Relaxed structures from a DFT study of Be on Zn's site at the coherent twin boundary on (111) in ZnSe (F-43m)

They can include metastable forms and reference structures, such as a clean host or a free molecule. Learned potentials proposed many of the starting structures, and made any amorphous part.

A guest at one site (BeSe120Zn119), relaxed in r2SCAN:
240
Lattice="12.0207 -6.9402 0 0 13.8803 0 0 0 32.7394" pbc="T T T"
Se 6.01 -3.47 2.448
Se 10.017 -3.47 2.447
Se 0 0 2.446
Se 4.007 0 2.447
Se 2.004 3.47 2.447
Se 6.011 3.47 2.448
Se 10.017 3.47 2.447
Se 0 6.939 2.448
Se 8.014 6.94 2.447
Se 2.003 10.41 2.447
Se 8.014 0 2.453
Se 4.007 6.94 2.453
Zn 8.014 -4.627 3.266
Zn 2.004 -1.157 3.264
Zn 6.008 -1.158 3.27
Zn 10.019 -1.158 3.27
Zn 0 2.314 3.264
Zn 4.007 2.313 3.266
Zn 8.014 2.315 3.27
Zn 2.002 5.782 3.27
Zn 6.012 5.783 3.27
Zn 10.017 5.783 3.264
Zn 0 9.253 3.266
Zn 4.007 9.255 3.27
Se 8.014 -4.627 5.721
Se 2.002 -1.156 5.719
Se 6.005 -1.158 5.726
Se 10.021 -1.161 5.726
Se 0 2.311 5.719
Se 4.007 2.313 5.721
Se 8.016 2.319 5.726
Se 2 5.779 5.726
Se 6.016 5.782 5.726
Se 10.019 5.784 5.719
Se 0 9.253 5.721
Se 4.005 9.259 5.726
Zn 10.018 -5.784 6.544
Zn 8.011 -2.313 6.544
Zn 2.003 1.156 6.544
Zn 6.013 1.158 6.544
Zn 10.018 1.154 6.544
Zn 4.009 4.628 6.544
Zn 2.003 8.094 6.544
Zn 6.008 8.098 6.544
Zn 0 11.568 6.544
Zn 3.998 -2.308 6.562
Zn 0 4.616 6.562
Zn 8.023 4.632 6.562
Se 10.015 -5.782 9.004
Se 3.983 -2.3 9.027
Se 8.006 -2.311 9.004
Se 10.019 1.149 9.004
Se 2.006 1.158 9.004
Se 6.017 1.162 9.004
Se 0 4.599 9.027
Se 4.015 4.629 9.004
Se 8.038 4.641 9.027
Se 2.002 8.089 9.004
Se 6.004 8.102 9.004
Se 0 11.564 9.004
Zn 8.01 -4.625 9.819
Zn 6.002 -1.153 9.824
Zn 10.018 -1.166 9.824
Zn 4.011 2.315 9.819
Zn 8.021 2.318 9.824
Zn 2.003 5.774 9.824
Zn 6.018 5.787 9.824
Zn 0 9.249 9.819
Zn 3.999 9.258 9.824
Zn 1.976 -1.141 9.862
Zn 0 2.281 9.862
Zn 10.045 5.799 9.862
Se 8.01 -4.625 12.27
Se 10.02 -1.186 12.276
Se 1.867 -1.078 12.327
Se 5.984 -1.145 12.276
Se 0 2.156 12.327
Se 4.011 2.316 12.27
Se 8.037 2.33 12.276
Se 2 5.754 12.276
Se 6.037 5.795 12.276
Se 10.153 5.862 12.327
Se 0 9.249 12.27
Se 3.983 9.271 12.276
Zn 6.002 -3.466 13.084
Zn 10.04 -3.514 13.085
Be 0 0 13.086
Zn 3.957 0.002 13.085
Zn 8.014 0 13.081
Zn 1.98 3.426 13.085
Zn 6.018 3.475 13.084
Zn 10.043 3.512 13.085
Zn 0 6.931 13.084
Zn 4.007 6.94 13.081
Zn 8.063 6.942 13.085
Zn 1.977 10.452 13.085
Se 0 0 15.369
Se 6.011 -3.471 15.537
Se 10.021 -3.471 15.537
Se 4.004 -0.003 15.537
Se 8.014 0 15.535
Se 2 3.469 15.537
Se 6.009 3.469 15.537
Se 10.016 3.474 15.537
Se 0 6.941 15.537
Se 4.007 6.94 15.535
Se 8.016 6.937 15.537
Se 2.004 10.414 15.537
Zn 10.043 -5.799 16.31
Zn 1.977 1.141 16.31
Zn 0 11.597 16.31
Zn 4.008 -2.314 16.356
Zn 8.015 -2.315 16.352
Zn 6.008 1.155 16.352
Zn 10.017 1.159 16.352
Zn 0 4.628 16.356
Zn 4.005 4.626 16.352
Zn 8.012 4.626 16.356
Zn 2.003 8.099 16.352
Zn 6.012 8.096 16.352
Se 10.03 -5.791 18.772
Se 4.008 -2.314 18.809
Se 8.017 -2.315 18.805
Se 1.99 1.149 18.772
Se 6.008 1.154 18.805
Se 10.016 1.16 18.805
Se 0 4.628 18.809
Se 4.003 4.626 18.805
Se 8.012 4.626 18.809
Se 2.004 8.1 18.805
Se 6.013 8.094 18.805
Se 0 11.581 18.772
Zn 8.026 -4.634 19.607
Zn 2 -1.155 19.615
Zn 6.012 -1.159 19.625
Zn 10.018 -1.154 19.625
Zn 0 2.31 19.615
Zn 3.994 2.306 19.607
Zn 8.01 2.312 19.625
Zn 2.002 5.786 19.625
Zn 6.008 5.781 19.625
Zn 10.02 5.785 19.615
Zn 0 9.268 19.607
Zn 4.01 9.253 19.625
Se 8.019 -4.63 22.066
Se 2.002 -1.156 22.07
Se 6.011 -1.158 22.078
Se 10.017 -1.155 22.078
Se 0 2.312 22.07
Se 4.001 2.31 22.066
Se 8.012 2.313 22.078
Se 2.003 5.785 22.078
Se 6.009 5.782 22.078
Se 10.018 5.784 22.07
Se 0 9.26 22.066
Se 4.008 9.253 22.078
Zn 6.015 -3.473 22.897
Zn 10.018 -3.471 22.898
Zn 0 0 22.898
Zn 4.005 -0.001 22.898
Zn 8.013 0 22.903
Zn 2.002 3.469 22.898
Zn 6.005 3.467 22.897
Zn 10.017 3.471 22.898
Zn 0 6.946 22.897
Zn 4.007 6.94 22.903
Zn 8.015 6.939 22.898
Zn 2.003 10.412 22.898
Se 6.012 -3.471 25.359
Se 10.017 -3.47 25.359
Se 0 0 25.359
Se 4.006 0 25.359
Se 8.014 0 25.363
Se 2.003 3.47 25.359
Se 6.008 3.469 25.359
Se 10.017 3.47 25.359
Se 0 6.942 25.359
Se 4.007 6.94 25.363
Se 8.014 6.94 25.359
Se 2.003 10.41 25.359
Zn 8.015 -4.628 26.182
Zn 2.003 -1.157 26.181
Zn 6.01 -1.158 26.181
Zn 10.018 -1.157 26.181
Zn 0 2.313 26.181
Zn 4.006 2.313 26.182
Zn 8.013 2.314 26.181
Zn 2.002 5.783 26.181
Zn 6.011 5.782 26.181
Zn 10.017 5.783 26.181
Zn 0 9.254 26.182
Zn 4.007 9.254 26.181
Se 8.013 -4.627 28.637
Se 2.003 -1.157 28.636
Se 6.01 -1.157 28.636
Se 10.017 -1.157 28.636
Se 0 2.313 28.636
Se 4.007 2.313 28.637
Se 8.014 2.313 28.636
Se 2.003 5.783 28.636
Se 6.011 5.783 28.636
Se 10.017 5.783 28.636
Se 0 9.253 28.637
Se 4.007 9.254 28.636
Zn 10.017 -5.784 29.456
Zn 4.007 -2.314 29.456
Zn 8.014 -2.313 29.457
Zn 2.003 1.156 29.456
Zn 6.011 1.156 29.457
Zn 10.017 1.156 29.457
Zn 0 4.626 29.456
Zn 4.007 4.627 29.456
Zn 8.014 4.627 29.456
Zn 2.004 8.096 29.457
Zn 6.01 8.097 29.457
Zn 0 11.567 29.456
Se 10.017 -5.784 31.911
Se 4.007 -2.314 31.911
Se 8.013 -2.313 31.912
Se 2.004 1.157 31.911
Se 6.011 1.156 31.912
Se 10.017 1.156 31.912
Se 0 4.626 31.911
Se 4.007 4.627 31.912
Se 8.014 4.627 31.911
Se 2.004 8.096 31.912
Se 6.009 8.097 31.912
Se 0 11.566 31.911
Zn 6.01 -3.47 32.732
Zn 10.017 -3.47 32.731
Zn 0 0 32.73
Zn 4.007 0 32.731
Zn 8.014 0 32.736
Zn 2.004 3.47 32.731
Zn 6.011 3.47 32.732
Zn 10.017 3.469 32.731
Zn 0 6.94 32.732
Zn 4.007 6.94 32.736
Zn 8.013 6.94 32.731
Zn 2.003 10.41 32.731

A guest at one site (BeSe120Zn119), relaxed in r2SCAN:
240
Lattice="12.0207 -6.9402 0 0 13.8803 0 0 0 32.7394" pbc="T T T"
Se 0 0 2.271
Se 6.01 -3.47 2.439
Se 10.017 -3.474 2.438
Se 4.004 0.002 2.438
Se 8.014 0 2.437
Se 2.004 3.467 2.439
Se 6.011 3.471 2.439
Se 10.021 3.471 2.438
Se 0 6.939 2.439
Se 4.007 6.94 2.437
Se 8.017 6.942 2.438
Se 2 10.411 2.438
Zn 1.978 -1.142 3.212
Zn 0 2.283 3.212
Zn 10.044 5.799 3.212
Zn 8.013 -4.626 3.257
Zn 6.009 -1.156 3.253
Zn 10.018 -1.159 3.253
Zn 4.009 2.314 3.257
Zn 8.016 2.314 3.253
Zn 2.004 5.782 3.253
Zn 6.012 5.784 3.253
Zn 0 9.252 3.256
Zn 4.006 9.254 3.253
Se 8.013 -4.626 5.709
Se 6.008 -1.154 5.706
Se 10.017 -1.16 5.706
Se 1.991 -1.149 5.674
Se 0 2.299 5.674
Se 4.008 2.314 5.709
Se 8.017 2.314 5.706
Se 2.005 5.78 5.706
Se 6.013 5.786 5.706
Se 10.03 5.791 5.674
Se 0 9.253 5.709
Se 4.004 9.254 5.706
Zn 10.021 -5.785 6.522
Zn 3.995 -2.306 6.514
Zn 8.011 -2.313 6.531
Zn 2.001 1.155 6.522
Zn 6.012 1.159 6.531
Zn 10.019 1.154 6.531
Zn 0 4.613 6.514
Zn 4.01 4.627 6.531
Zn 8.026 4.634 6.514
Zn 2.002 8.094 6.531
Zn 6.009 8.099 6.531
Zn 0 11.57 6.522
Se 10.018 -5.784 8.983
Se 4.003 -2.311 8.978
Se 8.013 -2.313 8.99
Se 2.003 1.156 8.983
Se 6.012 1.158 8.99
Se 10.018 1.155 8.99
Se 0 4.622 8.978
Se 4.009 4.627 8.99
Se 8.019 4.629 8.978
Se 2.003 8.095 8.99
Se 6.01 8.098 8.99
Se 0 11.568 8.983
Zn 8.015 -4.627 9.808
Zn 2.002 -1.156 9.807
Zn 6.007 -1.157 9.807
Zn 10.02 -1.16 9.807
Zn 0 2.312 9.808
Zn 4.006 2.313 9.808
Zn 8.016 2.317 9.807
Zn 2.001 5.78 9.807
Zn 6.015 5.783 9.807
Zn 10.019 5.784 9.807
Zn 0 9.255 9.808
Zn 4.005 9.257 9.807
Se 8.015 -4.627 12.263
Se 2.003 -1.156 12.262
Se 6.01 -1.157 12.262
Se 10.019 -1.157 12.262
Se 0 2.313 12.262
Se 4.006 2.313 12.263
Se 8.014 2.315 12.262
Se 2.003 5.783 12.262
Se 6.012 5.783 12.262
Se 10.018 5.784 12.262
Se 0 9.255 12.263
Se 4.007 9.255 12.262
Zn 6.011 -3.47 13.082
Zn 10.018 -3.47 13.083
Zn 0 0 13.082
Zn 4.007 0 13.083
Zn 8.014 0 13.08
Zn 2.003 3.47 13.083
Zn 6.01 3.47 13.082
Zn 10.017 3.471 13.083
Zn 0 6.941 13.082
Zn 4.007 6.94 13.08
Zn 8.014 6.94 13.083
Zn 2.004 10.411 13.083
Se 6.011 -3.47 15.538
Se 10.018 -3.47 15.538
Se 0 0 15.537
Se 4.007 0 15.538
Se 8.014 0 15.536
Se 2.004 3.47 15.538
Se 6.01 3.47 15.538
Se 10.017 3.47 15.538
Se 0 6.941 15.538
Se 4.007 6.94 15.536
Se 8.014 6.94 15.538
Se 2.004 10.41 15.538
Zn 10.018 -5.783 16.358
Zn 4.007 -2.313 16.358
Zn 8.014 -2.313 16.358
Zn 2.003 1.157 16.358
Zn 6.011 1.156 16.358
Zn 10.017 1.157 16.358
Zn 0 4.627 16.358
Zn 4.007 4.627 16.358
Zn 8.014 4.627 16.358
Zn 2.004 8.097 16.358
Zn 6.01 8.097 16.358
Zn 0 11.567 16.358
Se 10.018 -5.784 18.813
Se 4.007 -2.313 18.813
Se 8.014 -2.313 18.813
Se 2.003 1.157 18.813
Se 6.011 1.156 18.813
Se 10.017 1.157 18.813
Se 0 4.627 18.813
Se 4.007 4.627 18.813
Se 8.014 4.627 18.813
Se 2.004 8.097 18.813
Se 6.01 8.096 18.813
Se 0 11.567 18.813
Zn 8.014 -4.627 19.632
Zn 2.004 -1.157 19.633
Zn 6.01 -1.157 19.634
Zn 10.018 -1.156 19.634
Zn 0 2.314 19.633
Zn 4.007 2.313 19.632
Zn 8.013 2.314 19.634
Zn 2.003 5.784 19.634
Zn 6.011 5.783 19.634
Zn 10.017 5.783 19.633
Zn 0 9.254 19.632
Zn 4.008 9.254 19.634
Se 8.015 -4.627 22.087
Se 2.004 -1.157 22.088
Se 6.01 -1.158 22.089
Se 10.019 -1.156 22.089
Se 0 2.314 22.088
Se 4.006 2.313 22.087
Se 8.012 2.315 22.089
Se 2.002 5.784 22.089
Se 6.011 5.782 22.089
Se 10.017 5.783 22.088
Se 0 9.255 22.087
Se 4.008 9.255 22.089
Zn 6.014 -3.472 22.917
Zn 10.017 -3.47 22.914
Zn 0 0 22.911
Zn 4.007 0 22.914
Zn 8.014 0 22.91
Zn 2.004 3.47 22.914
Zn 6.007 3.468 22.917
Zn 10.017 3.47 22.914
Zn 0 6.944 22.917
Zn 4.007 6.94 22.91
Zn 8.014 6.94 22.914
Zn 2.003 10.41 22.914
Se 6.02 -3.476 25.379
Se 10.018 -3.469 25.375
Se 0 0 25.372
Se 4.008 -0.002 25.375
Se 8.014 0 25.37
Se 2.003 3.472 25.375
Se 6.001 3.465 25.379
Se 10.016 3.47 25.375
Se 4.007 6.94 25.37
Se 8.013 6.939 25.375
Se 0 6.951 25.379
Se 2.005 10.41 25.375
Zn 8.024 -4.633 26.21
Zn 2.003 -1.156 26.193
Zn 6.013 -1.16 26.192
Zn 10.019 -1.153 26.192
Zn 0 2.313 26.193
Zn 3.997 2.307 26.21
Zn 8.01 2.313 26.192
Zn 2.002 5.787 26.192
Zn 6.008 5.781 26.192
Zn 10.018 5.784 26.193
Zn 0 9.266 26.21
Zn 4.011 9.253 26.192
Se 2.006 -1.158 28.647
Se 6.017 -1.162 28.645
Se 10.018 -1.149 28.645
Se 0 2.316 28.647
Se 8.007 2.31 28.645
Se 2.003 5.791 28.645
Se 6.004 5.779 28.645
Se 10.015 5.782 28.647
Se 4.014 9.25 28.645
Se 8.038 -4.641 28.669
Se 3.983 2.3 28.669
Se 0 9.281 28.669
Zn 10.045 -5.799 29.503
Zn 4.011 -2.316 29.458
Zn 8.021 -2.318 29.464
Zn 1.976 1.141 29.503
Zn 6.003 1.153 29.464
Zn 10.018 1.165 29.464
Zn 0 4.631 29.458
Zn 4 4.622 29.464
Zn 8.01 4.624 29.458
Zn 2.003 8.106 29.464
Zn 6.018 8.093 29.464
Zn 0 11.599 29.503
Se 4.011 -2.316 31.91
Se 8.038 -2.331 31.917
Se 5.984 1.145 31.917
Se 10.021 1.186 31.917
Se 0 4.632 31.91
Se 3.984 4.61 31.917
Se 8.01 4.624 31.91
Se 2.001 8.126 31.917
Se 6.037 8.085 31.917
Se 10.154 -5.862 31.969
Se 1.867 1.078 31.968
Se 0 11.724 31.969
Zn 6.019 -3.475 32.724
Zn 10.044 -3.512 32.726
Be 0 0 32.728
Zn 3.958 -0.002 32.726
Zn 8.014 0 32.722
Zn 1.977 3.429 32.726
Zn 6.002 3.465 32.724
Zn 10.04 3.514 32.726
Zn 0 6.949 32.724
Zn 4.007 6.94 32.722
Zn 8.063 6.938 32.726
Zn 1.981 10.454 32.726
